Relaxed structures from a DFT study of C on As's site at the Ga core of the 90° Shockley partial in GaAs (F-43m)

They can include metastable forms and reference structures, such as a clean host or a free molecule. Learned potentials proposed many of the starting structures, and made any amorphous part.

The defect in the dipole's cell (As287CGa288, charge -1), relaxed in r2SCAN:
576
Lattice="19.6274 -19.6999 0.0151 21.968 19.6999 -0.0305 0 0 16.0337" pbc="T T T"
As 15.686 -13.53 0.01
Ga 18.012 -12.713 0.009
As 17.974 -10.252 0.007
As 10.979 -10.235 0.019
Ga 20.296 -9.441 0.005
As 20.327 -6.98 0.005
As 27.203 -6.995 -0.001
Ga 22.643 -6.156 0.002
Ga 29.505 -6.205 0.018
As 22.765 -3.694 0
As 29.563 -3.745 0.012
Ga 3.811 -2.851 0.019
Ga 18.184 -2.869 -0.002
Ga 25.084 -2.864 -0.008
As 3.543 -0.403 0.02
As 18.525 -0.424 -0.003
As 35.452 2.831 0.003
As 21.138 2.871 -0.005
Ga 16.626 3.74 -0.002
Ga 23.469 3.711 -0.007
Ga 37.768 3.712 -0.013
As 30.603 6.115 0.03
As 16.704 6.178 0.004
As 23.582 6.167 -0.003
Ga 18.997 6.988 -0.003
Ga 25.911 6.987 0.001
Ga 32.94 6.975 -0.001
As 12.127 9.396 -0.014
As 19.022 9.436 0.001
As 25.949 9.448 -0.002
Ga 14.422 10.195 0.025
Ga 21.319 10.268 -0.007
Ga 28.273 10.282 0.008
As 21.285 12.723 -0.01
As 28.246 12.745 -0.006
Ga 16.686 13.461 -0.01
Ga 23.59 13.554 -0.013
As 23.476 16.005 -0.018
Ga 18.853 16.799 -0.02
Ga 30.589 3.628 0.084
As 14.402 12.638 0.067
Ga 31.874 -3.015 0.214
Ga 13.84 0.603 0.263
As 32.434 -0.624 0.722
Ga 11.586 0.593 1.306
As 34.728 -0.614 1.742
As 12.23 -3.561 1.843
Ga 12.173 -6.037 1.94
As 28.792 -0.473 1.948
Ga 24.325 0.428 1.932
As 10.956 2.926 1.892
Ga 6.495 3.71 1.928
Ga 8.699 6.993 1.938
As 16.996 -16.817 2.008
Ga 19.307 -15.994 2.008
As 19.18 -13.539 2.009
As 26.047 -13.537 1.978
Ga 14.478 -12.738 2.015
Ga 21.491 -12.734 1.999
As 14.468 -10.256 2.007
As 21.446 -10.273 2.004
As 28.304 -10.271 1.986
Ga 30.612 -9.518 1.999
Ga 9.812 -9.356 2.022
Ga 16.806 -9.432 2.013
Ga 23.745 -9.439 2.007
As 30.605 -7.087 2.007
As 16.841 -6.964 2.017
As 23.77 -6.984 2.006
As 9.814 -6.86 1.998
Ga 19.179 -6.155 2.011
Ga 26.075 -6.179 2
As 5.028 -3.667 2.027
As 19.305 -3.693 2.014
As 26.167 -3.719 1.997
Ga 35.108 -3.034 2.007
Ga 21.641 -2.86 2.001
Ga 28.471 -2.932 2.012
Ga 7.351 -2.776 2.047
Ga 14.671 -2.809 1.976
As 15.192 -0.397 2.05
As 21.969 -0.41 1.982
Ga 17.484 0.407 2.026
Ga 39.306 0.431 1.96
As 4.236 2.845 2
As 17.709 2.865 2.002
As 24.636 2.876 1.986
Ga 34.161 3.582 2.008
Ga 20.012 3.697 2.002
Ga 27.008 3.677 1.997
Ga 13.198 3.809 1.964
As 27.089 6.147 1.999
As 34.104 6.084 1.994
As 13.264 6.229 1.999
As 20.124 6.152 2.002
Ga 15.567 6.978 2.008
Ga 22.432 6.989 2.002
Ga 29.437 6.958 2.039
As 15.579 9.415 2.024
As 22.47 9.447 2
As 29.463 9.446 2.011
Ga 17.868 10.239 2.006
Ga 24.785 10.278 2.001
As 17.833 12.688 2.006
As 24.761 12.736 1.996
Ga 20.119 13.527 1.995
Ga 27.079 13.581 2.003
As 20.009 15.981 1.985
Ga 22.291 16.822 1.98
As 22.002 19.281 1.959
Ga 32.889 -6.306 2.114
As 7.039 -0.327 2.101
Ga 4.658 0.391 2.062
As 31.711 2.777 2.137
As 32.856 -3.873 2.238
Ga 31.037 0.401 2.451
As 11.75 -0.365 3.637
Ga 11.184 -2.753 3.91
As 38.095 -0.425 3.906
Ga 27.647 0.408 3.903
Ga 35.709 0.42 3.877
Ga 9.85 3.792 3.921
As 9.842 6.226 3.939
As 20.446 -16.83 4.019
Ga 22.741 -16.007 4.017
As 22.624 -13.555 4.012
As 15.682 -13.541 4.014
Ga 18.01 -12.722 4.012
Ga 24.918 -12.743 3.999
As 17.975 -10.262 4.012
As 24.869 -10.291 4.005
As 10.978 -10.244 4.02
Ga 27.161 -9.488 3.995
Ga 13.306 -9.38 4.004
Ga 20.297 -9.449 4.008
As 27.159 -7.051 4.004
As 20.33 -6.989 4.009
As 13.321 -6.893 3.98
Ga 29.467 -6.338 4.01
Ga 22.642 -6.158 4.008
Ga 15.679 -6.108 4.019
Ga 8.673 -5.984 4.025
As 29.462 -3.92 4
As 36.239 -3.766 4.032
As 22.76 -3.7 4.003
As 15.775 -3.642 4.026
As 8.693 -3.481 4.027
Ga 3.789 -2.882 4.018
Ga 18.157 -2.852 4.016
Ga 25.074 -2.877 3.998
As 3.45 -0.43 4.021
As 25.347 -0.422 3.973
Ga 1.138 0.414 3.995
Ga 14.046 0.392 4.045
Ga 20.865 0.419 4.02
As 28.15 2.833 4.024
As 14.277 2.866 3.954
As 21.151 2.871 4.002
As 35.423 2.863 3.995
As 7.567 2.992 3.979
Ga 16.571 3.678 4
Ga 23.482 3.705 3.995
Ga 37.766 3.7 3.975
As 16.677 6.135 4.01
As 23.594 6.166 4
Ga 12.131 7.008 4.001
Ga 18.975 6.959 4.005
Ga 25.925 6.994 4.001
Ga 32.942 6.961 4.006
As 12.127 9.438 4.008
As 19.008 9.412 4.006
As 25.97 9.462 4.001
Ga 14.436 10.19 4.037
Ga 21.305 10.251 4.005
Ga 28.302 10.311 4.01
As 21.27 12.706 4.001
As 28.307 12.791 4
Ga 16.688 13.482 4.018
Ga 23.572 13.534 3.997
As 23.456 15.986 3.988
Ga 18.855 16.82 3.981
As 18.516 -0.408 4.07
Ga 30.573 3.62 4.131
As 30.598 6.107 4.072
As 14.422 12.621 4.077
Ga 31.671 -3.044 4.241
Ga 8.063 0.599 4.234
As 31.159 -0.637 4.769
Ga 10.288 0.59 5.317
As 28.854 -0.621 5.762
As 34.792 -0.474 5.929
Ga 39.259 0.419 5.93
As 10.931 2.913 5.903
As 16.965 -16.825 6.017
Ga 19.281 -16.002 6.021
As 19.167 -13.545 6.022
As 26.046 -13.518 6.024
Ga 14.515 -12.698 6.019
Ga 21.478 -12.732 6.02
As 21.436 -10.275 6.018
As 28.308 -10.266 6.001
As 14.486 -10.23 6.006
Ga 23.74 -9.458 6.01
Ga 30.608 -9.49 6.029
Ga 9.818 -9.379 6.03
Ga 16.82 -9.424 6.015
As 30.604 -7.057 6.038
As 16.854 -6.964 6.009
As 23.758 -7.003 6.012
As 9.825 -6.891 6.029
Ga 19.189 -6.157 6.013
Ga 26.061 -6.209 6.011
Ga 12.175 -6.047 6.008
As 26.129 -3.76 6.01
As 5.002 -3.698 6.016
As 19.315 -3.699 6.008
As 12.226 -3.563 6.004
Ga 28.427 -3.027 5.986
Ga 21.65 -2.865 6.008
Ga 35.082 -2.941 6.018
Ga 7.308 -2.803 6.015
As 21.983 -0.417 6.017
Ga 24.302 0.439 5.997
As 4.234 2.866 6.014
As 17.69 2.862 6.01
As 24.618 2.884 6.008
Ga 6.5 3.738 6.02
Ga 13.22 3.704 5.969
Ga 20.007 3.686 6.003
Ga 26.975 3.703 6.001
Ga 34.241 3.7 6.039
As 20.12 6.146 6.008
As 13.252 6.156 5.989
As 27.077 6.164 6.013
As 34.156 6.165 6.012
Ga 8.707 6.992 5.962
Ga 15.548 6.953 6.016
Ga 22.431 6.977 6.004
Ga 29.422 6.982 6.049
As 15.572 9.397 6.038
As 22.468 9.435 6.006
As 29.458 9.457 6.023
Ga 17.865 10.218 6.011
Ga 24.783 10.262 6.005
As 17.838 12.666 6.01
As 24.752 12.719 6
Ga 20.116 13.529 6.003
Ga 27.07 13.551 5.998
As 20.006 15.987 5.99
Ga 22.291 16.824 5.991
As 21.98 19.283 5.966
Ga 32.899 -6.292 6.092
Ga 14.636 -2.783 6.055
As 6.764 -0.393 6.09
Ga 4.48 0.402 6.056
Ga 17.318 0.415 6.07
As 32.869 -3.856 6.172
As 14.927 -0.333 6.196
As 31.913 2.83 6.151
Ga 32.561 0.447 6.457
As 10.186 -0.393 7.632
Ga 10.811 -2.775 7.914
As 25.505 -0.42 7.938
Ga 27.898 0.422 7.898
Ga 35.944 0.394 7.891
Ga 9.865 3.762 7.923
As 20.437 -16.831 8.027
Ga 22.733 -16.008 8.033
As 15.686 -13.53 8.029
As 22.628 -13.55 8.025
Ga 18.012 -12.714 8.031
Ga 24.915 -12.701 8.023
As 17.974 -10.252 8.025
As 24.882 -10.252 8.018
As 10.977 -10.233 8.045
Ga 13.316 -9.407 8.016
Ga 20.296 -9.443 8.025
Ga 27.183 -9.449 8.007
As 20.327 -6.981 8.023
As 27.202 -6.997 8.017
As 13.352 -6.935 7.994
Ga 22.643 -6.156 8.017
Ga 29.505 -6.206 8.036
Ga 8.595 -6.101 8.038
Ga 15.702 -6.137 8.018
As 36.23 -3.793 8.005
As 8.497 -3.651 8.038
As 15.826 -3.682 8.014
As 22.764 -3.694 8.016
As 29.564 -3.746 8.029
Ga 3.815 -2.87 8.035
Ga 18.186 -2.87 8.017
Ga 25.083 -2.864 8.009
As 18.526 -0.425 8.02
As 38.244 -0.432 7.977
Ga 1.118 0.409 8.04
Ga 20.847 0.421 8.002
As 35.452 2.832 8.022
As 7.624 2.871 8.01
As 21.138 2.87 8.012
As 28.186 2.862 7.983
As 14.352 2.995 8.006
Ga 16.633 3.746 8.015
Ga 23.468 3.709 8.01
Ga 37.769 3.711 8.009
As 30.603 6.115 8.049
As 9.837 6.198 7.961
As 16.707 6.182 8.022
As 23.581 6.164 8.014
Ga 12.133 6.972 7.991
Ga 18.999 6.989 8.015
Ga 25.91 6.982 8.019
Ga 32.94 6.976 8.02
As 12.131 9.405 8.003
As 19.021 9.436 8.019
As 25.947 9.442 8.016
Ga 14.426 10.201 8.042
Ga 21.318 10.266 8.011
Ga 28.273 10.271 8.028
As 21.28 12.72 8.008
As 28.248 12.731 8.013
Ga 16.688 13.464 8.008
Ga 23.584 13.546 8.006
As 23.474 15.999 7.996
Ga 18.853 16.802 7.998
As 3.454 -0.422 8.093
Ga 7.902 0.39 8.113
Ga 30.59 3.628 8.102
As 14.404 12.642 8.085
Ga 31.874 -3.015 8.232
Ga 13.876 0.612 8.284
As 32.435 -0.624 8.739
Ga 11.628 0.609 9.309
As 34.728 -0.614 9.761
As 12.229 -3.555 9.879
Ga 24.325 0.428 9.949
As 10.964 2.928 9.908
As 16.996 -16.817 10.033
Ga 19.308 -15.994 10.041
As 19.18 -13.54 10.032
As 26.048 -13.537 10.014
Ga 14.478 -12.739 10.034
Ga 21.491 -12.734 10.037
As 14.469 -10.257 10.027
As 21.446 -10.273 10.026
As 28.305 -10.273 10.007
Ga 30.612 -9.519 10.019
Ga 16.806 -9.432 10.032
Ga 23.744 -9.438 10.021
As 30.605 -7.088 10.025
As 16.842 -6.964 10.036
As 23.77 -6.984 10.02
Ga 19.179 -6.155 10.028
Ga 26.075 -6.178 10.017
Ga 12.172 -6.034 9.963
As 5.027 -3.668 10.046
As 19.305 -3.694 10.033
As 26.167 -3.719 10.014
Ga 35.108 -3.035 10.025
Ga 21.642 -2.86 10.018
Ga 28.471 -2.932 10.029
Ga 14.672 -2.808 9.998
As 28.792 -0.473 9.965
As 21.97 -0.41 10.001
Ga 39.308 0.431 10.003
As 4.238 2.846 10.016
As 17.71 2.866 10.02
As 24.636 2.876 10.004
Ga 34.161 3.583 10.027
Ga 6.498 3.71 10.015
Ga 20.012 3.697 10.02
Ga 27.009 3.678 10.015
Ga 13.204 3.814 9.985
As 27.089 6.148 10.018
As 34.104 6.084 10.013
As 13.266 6.234 10.017
As 20.125 6.153 10.02
Ga 8.7 6.991 9.967
Ga 15.569 6.98 10.027
Ga 22.432 6.99 10.019
As 15.58 9.417 10.042
As 22.471 9.447 10.018
As 29.464 9.447 10.035
Ga 17.869 10.24 10.025
Ga 24.786 10.278 10.019
As 17.834 12.689 10.024
As 24.762 12.736 10.013
Ga 20.12 13.528 10.015
Ga 27.08 13.581 10.019
As 20.009 15.982 10.001
Ga 22.292 16.822 10
As 22.005 19.282 10.031
Ga 9.814 -9.354 10.056
As 9.816 -6.856 10.056
Ga 32.889 -6.306 10.131
Ga 7.345 -2.77 10.088
As 15.192 -0.398 10.083
Ga 4.663 0.392 10.086
Ga 17.484 0.407 10.051
Ga 29.438 6.959 10.059
As 31.711 2.777 10.155
As 32.856 -3.873 10.255
As 7.038 -0.33 10.287
Ga 31.037 0.401 10.467
As 11.704 -0.341 11.645
Ga 11.14 -2.73 11.926
As 38.088 -0.428 11.934
Ga 27.647 0.409 11.92
Ga 35.705 0.42 11.898
Ga 9.822 3.739 11.948
As 20.466 -16.831 12.043
As 22.633 -13.576 12.039
As 15.683 -13.541 12.033
Ga 18.01 -12.722 12.033
Ga 24.911 -12.725 12.02
As 17.976 -10.261 12.03
As 24.866 -10.278 12.021
As 10.98 -10.245 12.046
Ga 27.162 -9.486 12.015
Ga 13.307 -9.376 12.023
Ga 20.297 -9.448 12.028
As 20.33 -6.988 12.027
As 27.159 -7.05 12.022
As 13.321 -6.89 12.001
Ga 29.467 -6.337 12.028
Ga 22.642 -6.157 12.023
Ga 15.679 -6.106 12.037
As 29.462 -3.92 12.017
As 36.238 -3.769 12.049
As 22.761 -3.7 12.019
As 15.774 -3.641 12.047
Ga 3.787 -2.86 12.036
Ga 18.156 -2.851 12.034
Ga 25.075 -2.876 12.014
As 25.348 -0.421 11.99
Ga 20.866 0.42 12.039
As 28.15 2.834 12.041
As 7.551 2.9 12.045
As 14.276 2.867 11.973
As 21.152 2.873 12.02
As 35.423 2.863 12.014
Ga 16.57 3.678 12.018
Ga 23.483 3.708 12.013
Ga 37.766 3.701 11.997
As 16.677 6.135 12.028
As 9.832 6.187 11.959
As 23.597 6.17 12.017
Ga 12.117 6.992 12.019
Ga 18.976 6.96 12.023
Ga 25.927 7.001 12.02
Ga 32.942 6.961 12.026
As 12.121 9.426 12.026
As 19.011 9.414 12.024
As 25.974 9.472 12.019
Ga 21.308 10.256 12.023
Ga 28.304 10.328 12.03
As 21.277 12.711 12.018
As 28.312 12.813 12.02
Ga 16.686 13.478 12.036
Ga 23.58 13.543 12.016
As 23.46 15.994 12.001
Ga 18.855 16.818 11.999
Ga 22.778 -16.041 12.071
Ga 8.659 -5.913 12.071
As 8.648 -3.392 12.109
As 3.546 -0.41 12.1
As 18.517 -0.407 12.092
Ga 1.209 0.418 12.05
Ga 14.012 0.395 12.063
Ga 30.572 3.62 12.149
As 30.598 6.107 12.09
Ga 14.43 10.183 12.054
As 14.42 12.616 12.095
Ga 31.671 -3.044 12.259
Ga 7.877 0.459 12.627
As 31.157 -0.637 12.786
Ga 10.239 0.57 13.361
As 28.853 -0.621 13.779
As 34.784 -0.477 13.944
Ga 39.27 0.421 13.946
As 10.931 2.889 13.924
As 16.972 -16.824 14.034
Ga 19.292 -16.004 14.038
As 19.171 -13.547 14.039
As 26.044 -13.487 14.038
Ga 14.515 -12.696 14.036
Ga 21.485 -12.738 14.036
As 21.437 -10.278 14.035
As 28.312 -10.269 14.017
As 14.487 -10.229 14.023
Ga 30.609 -9.49 14.046
Ga 9.815 -9.363 14.047
Ga 16.821 -9.423 14.032
Ga 23.736 -9.45 14.026
As 16.855 -6.963 14.026
As 23.757 -6.998 14.029
As 9.819 -6.87 14.047
Ga 19.189 -6.155 14.029
Ga 26.061 -6.207 14.027
Ga 12.169 -6.031 14.022
As 26.129 -3.758 14.027
As 19.316 -3.698 14.025
As 5.021 -3.625 14.034
As 12.21 -3.549 14.014
Ga 28.427 -3.027 14.002
Ga 21.651 -2.865 14.025
Ga 35.081 -2.943 14.035
As 21.985 -0.417 14.034
Ga 24.304 0.44 14.014
As 4.294 2.763 14.031
As 17.689 2.863 14.027
As 24.619 2.886 14.025
Ga 13.212 3.699 13.986
Ga 20.007 3.688 14.021
Ga 26.976 3.706 14.018
Ga 6.491 3.782 14.03
As 20.124 6.15 14.025
As 13.248 6.15 14.007
As 27.078 6.167 14.03
As 34.157 6.162 14.028
Ga 15.544 6.95 14.033
Ga 8.711 6.989 13.978
Ga 22.435 6.987 14.021
As 22.478 9.448 14.023
As 29.458 9.464 14.04
Ga 17.864 10.218 14.028
Ga 24.794 10.287 14.022
As 17.839 12.665 14.027
As 24.777 12.751 14.016
Ga 20.118 13.53 14.019
Ga 27.098 13.614 14.016
As 20.01 15.988 14.007
Ga 22.296 16.825 14.007
As 21.995 19.283 13.983
As 30.605 -7.058 14.055
Ga 32.899 -6.293 14.108
Ga 14.621 -2.78 14.069
Ga 7.191 -2.385 14.053
C 6.792 -0.384 14.137
Ga 4.897 0.247 14.081
Ga 17.307 0.416 14.085
Ga 34.24 3.698 14.055
Ga 29.422 6.987 14.065
As 15.57 9.394 14.055
As 32.869 -3.857 14.189
As 14.911 -0.33 14.209
As 31.912 2.83 14.168
Ga 32.556 0.446 14.475
As 10.139 -0.397 15.666
Ga 7.734 0.266 15.808
Ga 10.783 -2.763 15.922
Ga 27.899 0.422 15.915
Ga 35.939 0.394 15.901
Ga 9.835 3.723 15.931
As 20.457 -16.831 16.037
Ga 22.77 -16.042 16.012
As 22.638 -13.571 16.032
Ga 24.908 -12.685 16.034
As 24.879 -10.24 16.034
Ga 13.316 -9.404 16.03
Ga 27.184 -9.447 16.02
As 13.351 -6.932 16.004
Ga 15.701 -6.135 16.033
Ga 8.572 -6.039 16.03
As 36.23 -3.795 16.022
As 15.824 -3.68 16.025
As 8.447 -3.578 15.987
As 25.506 -0.42 15.955
As 38.236 -0.435 15.981
Ga 1.184 0.414 16.023
Ga 20.847 0.421 16.016
As 7.6 2.811 15.973
As 28.186 2.862 15.999
As 14.344 2.985 16.022
As 9.829 6.17 15.976
Ga 12.122 6.959 16.008
